Relaxed structures: Pt(001) on SiO2(0001) (quartz structure)

The metal film is strained to fit the substrate, and the learned potential PET-MAD placed it. DFT then relaxed the substrate's upper half and the film's two nearest planes, with the rest of the film rigid.

The substrate's slab alone (108 O and 54 Si atoms), relaxed in r2SCAN+rVV10:
162
Lattice="-7.3092 4.2199 0 -7.3092 -12.6599 0 0 0 33.4688" pbc="T T F"
O -12.387 -8.72 5.5
O -7.515 -8.72 5.5
O -9.951 -4.5 5.5
O -5.078 -4.5 5.5
O -7.515 -0.28 5.5
O -2.642 -0.28 5.5
O -10.335 -10.373 5.584
O -12.771 -6.153 5.584
O -7.899 -6.153 5.584
O -10.335 -1.933 5.584
O -5.462 -1.933 5.584
O -7.899 2.287 5.584
O -7.525 -11.983 5.731
O -9.962 -7.763 5.731
O -5.089 -7.763 5.731
O -7.525 -3.543 5.731
O -2.652 -3.543 5.731
O -5.089 0.677 5.731
Si -10.925 -8.987 6.125
Si -6.052 -8.987 6.125
Si -8.489 -4.767 6.125
Si -3.616 -4.767 6.125
Si -6.052 -0.547 6.125
Si -1.179 -0.547 6.125
Si -13.3 -7.563 6.151
Si -8.427 -7.563 6.151
Si -10.864 -3.343 6.151
Si -5.991 -3.343 6.151
Si -8.427 0.877 6.151
Si -3.554 0.877 6.151
O -11.069 -9.103 7.739
O -6.196 -9.103 7.739
O -8.633 -4.883 7.739
O -3.76 -4.883 7.739
O -6.196 -0.663 7.739
O -1.324 -0.663 7.739
O -13.168 -7.615 7.778
O -8.295 -7.615 7.778
O -10.732 -3.395 7.778
O -5.859 -3.395 7.778
O -8.295 0.825 7.778
O -3.422 0.825 7.778
Si -12.248 -8.571 8.711
Si -7.375 -8.571 8.711
Si -9.812 -4.351 8.711
Si -4.939 -4.351 8.711
Si -7.375 -0.131 8.711
Si -2.503 -0.131 8.711
O -8.338 -9.734 9.27
O -10.775 -5.514 9.27
O -5.902 -5.514 9.27
O -8.338 -1.294 9.27
O -3.466 -1.294 9.27
O -5.902 2.926 9.27
O -11.543 -7.883 9.984
O -6.67 -7.883 9.984
O -9.106 -3.663 9.984
O -4.233 -3.663 9.984
O -6.67 0.557 9.984
O -1.797 0.557 9.984
Si -8.447 -10.738 10.525
Si -10.884 -6.518 10.525
Si -6.011 -6.518 10.525
Si -8.447 -2.298 10.525
Si -3.575 -2.298 10.525
Si -6.011 1.922 10.525
O -6.968 -10.957 11.128
O -9.405 -6.737 11.128
O -4.532 -6.737 11.128
O -6.968 -2.517 11.128
O -2.095 -2.517 11.128
O -4.532 1.703 11.128
O -9.397 -10.173 11.707
O -11.833 -5.953 11.707
O -6.96 -5.953 11.707
O -9.397 -1.733 11.707
O -4.524 -1.733 11.707
O -6.96 2.487 11.707
Si -10.877 -10.399 12.306
Si -6.004 -10.399 12.306
Si -8.44 -6.179 12.306
Si -3.567 -6.179 12.306
Si -6.004 -1.959 12.306
Si -1.131 -1.959 12.306
O -11.368 -8.99 12.927
O -6.495 -8.99 12.927
O -8.932 -4.771 12.927
O -4.059 -4.771 12.927
O -6.495 -0.55 12.927
O -1.623 -0.55 12.927
O -13.306 -7.302 13.474
O -8.433 -7.302 13.474
O -10.87 -3.082 13.474
O -5.997 -3.082 13.474
O -8.433 1.137 13.474
O -3.561 1.138 13.474
Si -12.366 -8.458 14.089
Si -7.493 -8.458 14.089
Si -9.93 -4.238 14.089
Si -5.057 -4.238 14.089
Si -7.493 -0.018 14.089
Si -2.62 -0.018 14.089
O -8.341 -9.72 14.622
O -10.777 -5.5 14.622
O -5.904 -5.5 14.622
O -8.341 -1.28 14.622
O -3.468 -1.28 14.622
O -5.905 2.94 14.622
O -11.576 -7.851 15.357
O -6.703 -7.851 15.357
O -9.14 -3.632 15.357
O -4.267 -3.632 15.357
O -6.703 0.588 15.357
O -1.831 0.588 15.357
Si -8.599 -10.657 15.905
Si -11.036 -6.437 15.905
Si -6.163 -6.437 15.905
Si -8.599 -2.217 15.905
Si -3.726 -2.217 15.905
Si -6.163 2.003 15.905
O -7.313 -10.978 16.839
O -9.749 -6.758 16.839
O -4.877 -6.758 16.839
O -7.313 -2.538 16.839
O -2.44 -2.538 16.839
O -4.877 1.682 16.839
O -9.643 -9.888 16.874
O -12.079 -5.668 16.874
O -7.207 -5.668 16.874
O -9.643 -1.448 16.874
O -4.77 -1.448 16.874
O -7.207 2.772 16.874
Si -7.203 -11.058 18.464
Si -9.622 -9.711 18.487
Si -9.64 -6.838 18.464
Si -4.767 -6.838 18.464
Si -12.059 -5.491 18.487
Si -7.186 -5.491 18.487
Si -7.203 -2.618 18.464
Si -2.33 -2.618 18.464
Si -9.622 -1.271 18.487
Si -4.75 -1.271 18.487
Si -4.767 1.601 18.464
Si -7.186 2.949 18.487
O -13.919 -8.266 18.89
O -9.046 -8.266 18.89
O -11.482 -4.046 18.89
O -6.61 -4.046 18.89
O -9.046 0.174 18.89
O -4.173 0.174 18.89
O -11.119 -9.893 19.025
O -6.246 -9.893 19.025
O -8.683 -5.673 19.025
O -3.81 -5.673 19.025
O -6.246 -1.453 19.025
O -1.374 -1.453 19.025
O -8.663 -10.845 19.114
O -11.099 -6.625 19.114
O -6.226 -6.625 19.114
O -8.663 -2.405 19.114
O -3.79 -2.405 19.114
O -6.226 1.814 19.114

The strained film alone (60 Pt atoms), relaxed in r2SCAN+rVV10:
60
Lattice="-7.3092 4.2199 0 -7.3092 -12.6599 0 0 0 33.4688" pbc="T T F"
Pt -6.845 -10.055 21.709
Pt -9.282 -8.648 21.709
Pt -5.384 -7.523 21.709
Pt -11.718 -7.241 21.709
Pt -7.82 -6.116 21.709
Pt -3.922 -4.991 21.709
Pt -10.256 -4.709 21.709
Pt -6.358 -3.584 21.709
Pt -2.46 -2.459 21.709
Pt -8.795 -2.177 21.709
Pt -4.896 -1.052 21.709
Pt -0.998 0.073 21.709
Pt -7.333 0.355 21.709
Pt -3.435 1.48 21.709
Pt -5.871 2.887 21.709
Pt -8.793 -10.616 23.511
Pt -11.23 -9.209 23.511
Pt -7.332 -8.084 23.511
Pt -13.666 -7.803 23.511
Pt -9.768 -6.678 23.511
Pt -5.87 -5.552 23.511
Pt -12.204 -5.271 23.511
Pt -8.306 -4.146 23.511
Pt -4.408 -3.02 23.511
Pt -10.743 -2.739 23.511
Pt -6.844 -1.614 23.511
Pt -2.946 -0.488 23.511
Pt -9.281 -0.207 23.511
Pt -5.383 0.918 23.511
Pt -7.819 2.325 23.511
Pt -6.842 -10.051 25.322
Pt -9.279 -8.645 25.322
Pt -5.38 -7.519 25.322
Pt -11.715 -7.238 25.322
Pt -7.817 -6.113 25.322
Pt -3.919 -4.987 25.322
Pt -10.253 -4.706 25.322
Pt -6.355 -3.581 25.322
Pt -2.457 -2.455 25.322
Pt -8.791 -2.174 25.322
Pt -4.893 -1.049 25.322
Pt -0.995 0.077 25.322
Pt -7.33 0.358 25.322
Pt -3.431 1.483 25.322
Pt -5.868 2.89 25.322
Pt -8.791 -10.614 27.285
Pt -11.228 -9.207 27.285
Pt -7.33 -8.082 27.285
Pt -13.664 -7.801 27.285
Pt -9.766 -6.675 27.285
Pt -5.868 -5.55 27.285
Pt -12.202 -5.269 27.285
Pt -8.304 -4.143 27.285
Pt -4.406 -3.018 27.285
Pt -10.741 -2.737 27.285
Pt -6.842 -1.611 27.285
Pt -2.944 -0.486 27.285
Pt -9.279 -0.205 27.285
Pt -5.381 0.921 27.285
Pt -7.817 2.327 27.285
